Relaxed crystal structures

Gd8Nb7VO32 (C2), relaxed in r2SCAN:
{"group": "C2", "cell": {"a": 16.039, "b": 11.151, "c": 7.586, "beta": 116.17}, "sites": [["Gd", "2a", 0, 0, 0], ["Gd", "2b", 0, 0.4979, 0.5], ["Gd", "4c", 0.1238, 0.2427, 0.3736], ["Gd", "4c", 0.1245, 0.7424, 0.8731], ["Gd", "4c", 0.2495, 0.9963, 0.7514], ["Nb", "2a", 0, 0.4813, 0], ["Nb", "4c", 0.1252, 0.2595, 0.8767], ["Nb", "4c", 0.1279, 0.7584, 0.3787], ["Nb", "4c", 0.2494, 0.9815, 0.2493], ["V", "2b", 0, 0.9873, 0.5], ["O", "4c", 0.0124, 0.9085, 0.7109], ["O", "4c", 0.0128, 0.4046, 0.235], ["O", "4c", 0.0232, 0.1622, 0.8226], ["O", "4c", 0.0243, 0.6629, 0.3195], ["O", "4c", 0.096, 0.075, 0.5569], ["O", "4c", 0.1015, 0.5806, 0.0572], ["O", "4c", 0.1096, 0.8398, 0.1411], ["O", "4c", 0.111, 0.3341, 0.6405], ["O", "4c", 0.1362, 0.3393, 0.1082], ["O", "4c", 0.1482, 0.0813, 0.1929], ["O", "4c", 0.1479, 0.5779, 0.6926], ["O", "4c", 0.1505, 0.8274, 0.621], ["O", "4c", 0.2261, 0.1587, 0.9346], ["O", "4c", 0.229, 0.6592, 0.4287], ["O", "4c", 0.2363, 0.4036, 0.5177], ["O", "4c", 0.2377, 0.901, 0.0184]]}

Gd7BiNb8O32 (C2), relaxed in r2SCAN:
{"group": "C2", "cell": {"a": 15.929, "b": 11.142, "c": 7.69, "beta": 116.15}, "sites": [["Gd", "2a", 0, 0, 0], ["Gd", "4c", 0.1251, 0.2418, 0.3755], ["Gd", "4c", 0.1251, 0.7431, 0.8754], ["Gd", "4c", 0.2498, 0.9998, 0.75], ["Bi", "2b", 0, 0.5021, 0.5], ["Nb", "2a", 0, 0.4781, 0], ["Nb", "2b", 0, 0.9781, 0.5], ["Nb", "4c", 0.1254, 0.2631, 0.8768], ["Nb", "4c", 0.1259, 0.7655, 0.3756], ["Nb", "4c", 0.2493, 0.977, 0.2488], ["O", "4c", 0.01, 0.4011, 0.231], ["O", "4c", 0.0101, 0.9043, 0.7337], ["O", "4c", 0.0244, 0.1616, 0.8189], ["O", "4c", 0.0244, 0.6639, 0.3159], ["O", "4c", 0.1007, 0.08, 0.5563], ["O", "4c", 0.1008, 0.5792, 0.0553], ["O", "4c", 0.115, 0.839, 0.1411], ["O", "4c", 0.118, 0.3373, 0.6455], ["O", "4c", 0.1349, 0.8387, 0.6088], ["O", "4c", 0.1368, 0.3375, 0.1107], ["O", "4c", 0.149, 0.0796, 0.1943], ["O", "4c", 0.1513, 0.5816, 0.6957], ["O", "4c", 0.2262, 0.1618, 0.9321], ["O", "4c", 0.2257, 0.6626, 0.4302], ["O", "4c", 0.2383, 0.9043, 0.0139], ["O", "4c", 0.2405, 0.4036, 0.5165]]}

Gd7InNb8O32 (C2), relaxed in r2SCAN:
{"group": "C2", "cell": {"a": 15.88, "b": 11.091, "c": 7.633, "beta": 116.3}, "sites": [["Gd", "2a", 0, 0, 0], ["Gd", "4c", 0.1241, 0.2441, 0.3751], ["Gd", "4c", 0.1243, 0.7418, 0.8739], ["Gd", "4c", 0.2494, 0.5002, 0.2494], ["In", "2b", 0, 0.5005, 0.5], ["Nb", "2a", 0, 0.4789, 0], ["Nb", "2b", 0, 0.9787, 0.5], ["Nb", "4c", 0.1249, 0.2655, 0.8737], ["Nb", "4c", 0.1245, 0.7622, 0.375], ["Nb", "4c", 0.2477, 0.4795, 0.7468], ["O", "4c", 0.0102, 0.4095, 0.2423], ["O", "4c", 0.0106, 0.9035, 0.7343], ["O", "4c", 0.0239, 0.1634, 0.8191], ["O", "4c", 0.0239, 0.6606, 0.3226], ["O", "4c", 0.1003, 0.5826, 0.0585], ["O", "4c", 0.1011, 0.0806, 0.5577], ["O", "4c", 0.1122, 0.3384, 0.6375], ["O", "4c", 0.1142, 0.8383, 0.141], ["O", "4c", 0.131, 0.3414, 0.1058], ["O", "4c", 0.1366, 0.8382, 0.6104], ["O", "4c", 0.1423, 0.5762, 0.6852], ["O", "4c", 0.1508, 0.0809, 0.1935], ["O", "4c", 0.2261, 0.1616, 0.9351], ["O", "4c", 0.2264, 0.6609, 0.4339], ["O", "4c", 0.2389, 0.4033, 0.5156], ["O", "4c", 0.242, 0.9029, 0.0191]]}

Gd7ScNb8O32 (C2), relaxed in r2SCAN:
{"group": "C2", "cell": {"a": 15.853, "b": 11.053, "c": 7.631, "beta": 116.38}, "sites": [["Gd", "2a", 0, 0, 0], ["Gd", "4c", 0.1239, 0.2449, 0.3743], ["Gd", "4c", 0.1242, 0.7411, 0.8735], ["Gd", "4c", 0.2497, 0.5006, 0.2497], ["Sc", "2b", 0, 0.5005, 0.5], ["Nb", "2a", 0, 0.4792, 0], ["Nb", "2b", 0, 0.9783, 0.5], ["Nb", "4c", 0.1243, 0.2678, 0.8714], ["Nb", "4c", 0.1238, 0.7611, 0.3748], ["Nb", "4c", 0.2466, 0.4801, 0.7448], ["O", "4c", 0.0097, 0.4115, 0.2427], ["O", "4c", 0.0107, 0.9028, 0.7346], ["O", "4c", 0.0241, 0.1639, 0.8191], ["O", "4c", 0.0238, 0.6582, 0.3271], ["O", "4c", 0.1005, 0.5838, 0.06], ["O", "4c", 0.1009, 0.0812, 0.5571], ["O", "4c", 0.1095, 0.3411, 0.6331], ["O", "4c", 0.1139, 0.8373, 0.1411], ["O", "4c", 0.1306, 0.3422, 0.1052], ["O", "4c", 0.1363, 0.8383, 0.61], ["O", "4c", 0.1406, 0.5755, 0.6836], ["O", "4c", 0.151, 0.0811, 0.1933], ["O", "4c", 0.2254, 0.1629, 0.9328], ["O", "4c", 0.2264, 0.6601, 0.4359], ["O", "4c", 0.2388, 0.4031, 0.5149], ["O", "4c", 0.243, 0.9033, 0.0209]]}

LaGd7Nb8O32 (C2), relaxed in r2SCAN:
{"group": "C2", "cell": {"a": 15.977, "b": 11.174, "c": 7.697, "beta": 116.11}, "sites": [["La", "2a", 0, 0, 0], ["Gd", "2b", 0, 0.4998, 0.5], ["Gd", "4c", 0.1255, 0.2436, 0.376], ["Gd", "4c", 0.1259, 0.7406, 0.8754], ["Gd", "4c", 0.2497, 0.4992, 0.2497], ["Nb", "2a", 0, 0.4786, 0], ["Nb", "2b", 0, 0.978, 0.5], ["Nb", "4c", 0.1258, 0.2661, 0.8748], ["Nb", "4c", 0.1256, 0.7611, 0.3775], ["Nb", "4c", 0.2481, 0.4774, 0.7469], ["O", "4c", 0.0103, 0.4047, 0.2333], ["O", "4c", 0.0109, 0.8984, 0.728], ["O", "4c", 0.0244, 0.1654, 0.8108], ["O", "4c", 0.0243, 0.6606, 0.3182], ["O", "4c", 0.1012, 0.0774, 0.5539], ["O", "4c", 0.1008, 0.5796, 0.0561], ["O", "4c", 0.1149, 0.3395, 0.6407], ["O", "4c", 0.1185, 0.8365, 0.1475], ["O", "4c", 0.1348, 0.3385, 0.1082], ["O", "4c", 0.1393, 0.8355, 0.612], ["O", "4c", 0.1481, 0.5796, 0.6939], ["O", "4c", 0.154, 0.0826, 0.1988], ["O", "4c", 0.2253, 0.1633, 0.9286], ["O", "4c", 0.2263, 0.6614, 0.431], ["O", "4c", 0.2369, 0.4048, 0.5125], ["O", "4c", 0.2401, 0.9042, 0.0171]]}

Gd7LuNb8O32 (C2), relaxed in r2SCAN:
{"group": "C2", "cell": {"a": 15.901, "b": 11.084, "c": 7.65, "beta": 116.29}, "sites": [["Gd", "2a", 0, 0, 0], ["Gd", "4c", 0.1244, 0.244, 0.3747], ["Gd", "4c", 0.1247, 0.742, 0.8744], ["Gd", "4c", 0.2498, 0.5003, 0.2498], ["Lu", "2b", 0, 0.5, 0.5], ["Nb", "2a", 0, 0.479, 0], ["Nb", "2b", 0, 0.9786, 0.5], ["Nb", "4c", 0.1244, 0.7624, 0.375], ["Nb", "4c", 0.1246, 0.2658, 0.8731], ["Nb", "4c", 0.2486, 0.4796, 0.7478], ["O", "4c", 0.0104, 0.4079, 0.2383], ["O", "4c", 0.0107, 0.9034, 0.7342], ["O", "4c", 0.0241, 0.1631, 0.8187], ["O", "4c", 0.024, 0.66, 0.3236], ["O", "4c", 0.1009, 0.0809, 0.5567], ["O", "4c", 0.1006, 0.5824, 0.0583], ["O", "4c", 0.1115, 0.3401, 0.6367], ["O", "4c", 0.1141, 0.838, 0.1413], ["O", "4c", 0.133, 0.3406, 0.1068], ["O", "4c", 0.1361, 0.8386, 0.6094], ["O", "4c", 0.1454, 0.5783, 0.6894], ["O", "4c", 0.1499, 0.081, 0.1932], ["O", "4c", 0.2255, 0.1626, 0.9318], ["O", "4c", 0.2262, 0.6613, 0.4337], ["O", "4c", 0.239, 0.4037, 0.5156], ["O", "4c", 0.2412, 0.9035, 0.0185]]}

Gd7YNb8O32 (C2), relaxed in r2SCAN:
{"group": "C2", "cell": {"a": 15.912, "b": 11.103, "c": 7.664, "beta": 116.25}, "sites": [["Gd", "2a", 0, 0, 0], ["Gd", "4c", 0.1247, 0.2432, 0.3748], ["Gd", "4c", 0.1249, 0.7423, 0.8747], ["Gd", "4c", 0.2499, 0.5002, 0.25], ["Y", "2b", 0, 0.4999, 0.5], ["Nb", "2a", 0, 0.4786, 0], ["Nb", "2b", 0, 0.9785, 0.5], ["Nb", "4c", 0.1248, 0.265, 0.8741], ["Nb", "4c", 0.1247, 0.7634, 0.3749], ["Nb", "4c", 0.2494, 0.4789, 0.749], ["O", "4c", 0.0103, 0.4056, 0.2358], ["O", "4c", 0.0105, 0.9037, 0.7341], ["O", "4c", 0.0242, 0.1626, 0.8186], ["O", "4c", 0.0241, 0.6611, 0.3208], ["O", "4c", 0.1008, 0.0806, 0.5566], ["O", "4c", 0.1007, 0.5812, 0.0572], ["O", "4c", 0.1132, 0.3394, 0.6391], ["O", "4c", 0.1144, 0.8384, 0.1412], ["O", "4c", 0.1343, 0.3395, 0.108], ["O", "4c", 0.1356, 0.8387, 0.6091], ["O", "4c", 0.1475, 0.5795, 0.6917], ["O", "4c", 0.1495, 0.0807, 0.1934], ["O", "4c", 0.2256, 0.1625, 0.9315], ["O", "4c", 0.2259, 0.6619, 0.4324], ["O", "4c", 0.2393, 0.4039, 0.5158], ["O", "4c", 0.2403, 0.9038, 0.0171]]}

Gd8TaNb7O32 (C2), relaxed in r2SCAN:
{"group": "C2", "cell": {"a": 15.885, "b": 11.114, "c": 7.689, "beta": 116.22}, "sites": [["Gd", "2a", 0, 0, 0], ["Gd", "2b", 0, 0.4998, 0.5], ["Gd", "4c", 0.1249, 0.2422, 0.3752], ["Gd", "4c", 0.1248, 0.7418, 0.8755], ["Gd", "4c", 0.2494, 0.5003, 0.2493], ["Ta", "2a", 0, 0.4751, 0], ["Nb", "2b", 0, 0.9776, 0.5], ["Nb", "4c", 0.1249, 0.2646, 0.8742], ["Nb", "4c", 0.125, 0.7648, 0.3752], ["Nb", "4c", 0.2498, 0.9773, 0.2497], ["O", "4c", 0.0103, 0.4037, 0.2362], ["O", "4c", 0.01, 0.9037, 0.7338], ["O", "4c", 0.0243, 0.1619, 0.8184], ["O", "4c", 0.0244, 0.6626, 0.3201], ["O", "4c", 0.1, 0.5802, 0.0559], ["O", "4c", 0.1008, 0.0799, 0.5563], ["O", "4c", 0.115, 0.3378, 0.6408], ["O", "4c", 0.1154, 0.8392, 0.1414], ["O", "4c", 0.1323, 0.3397, 0.1064], ["O", "4c", 0.1356, 0.8383, 0.6097], ["O", "4c", 0.1494, 0.0805, 0.1935], ["O", "4c", 0.1494, 0.5796, 0.6944], ["O", "4c", 0.2256, 0.1619, 0.9314], ["O", "4c", 0.2257, 0.6624, 0.4311], ["O", "4c", 0.2396, 0.4041, 0.5156], ["O", "4c", 0.2407, 0.9031, 0.0162]]}

Gd8Nb7O28(PO4) (C2), relaxed in r2SCAN:
{"group": "C2", "cell": {"a": 15.998, "b": 11.157, "c": 7.558, "beta": 116.11}, "sites": [["Gd", "2a", 0, 0, 0], ["Gd", "2b", 0, 0.4947, 0.5], ["Gd", "4c", 0.1226, 0.239, 0.3743], ["Gd", "4c", 0.1235, 0.7397, 0.8712], ["Gd", "4c", 0.2475, 0.9923, 0.7505], ["Nb", "2a", 0, 0.4787, 0], ["Nb", "4c", 0.1256, 0.2558, 0.8787], ["Nb", "4c", 0.13, 0.7552, 0.3808], ["Nb", "4c", 0.2492, 0.9792, 0.2486], ["P", "2b", 0, 0.9884, 0.5], ["O", "4c", 0.0112, 0.912, 0.6838], ["O", "4c", 0.0135, 0.4023, 0.2364], ["O", "4c", 0.0229, 0.1601, 0.8262], ["O", "4c", 0.0252, 0.6619, 0.3214], ["O", "4c", 0.0891, 0.0657, 0.5558], ["O", "4c", 0.1017, 0.5778, 0.0565], ["O", "4c", 0.1063, 0.8386, 0.1398], ["O", "4c", 0.111, 0.33, 0.6415], ["O", "4c", 0.136, 0.3372, 0.1085], ["O", "4c", 0.1472, 0.5738, 0.6926], ["O", "4c", 0.1483, 0.0797, 0.1931], ["O", "4c", 0.1574, 0.8179, 0.6289], ["O", "4c", 0.2267, 0.155, 0.9367], ["O", "4c", 0.2307, 0.6556, 0.4256], ["O", "4c", 0.2364, 0.8973, 0.0181], ["O", "4c", 0.237, 0.4002, 0.5198]]}
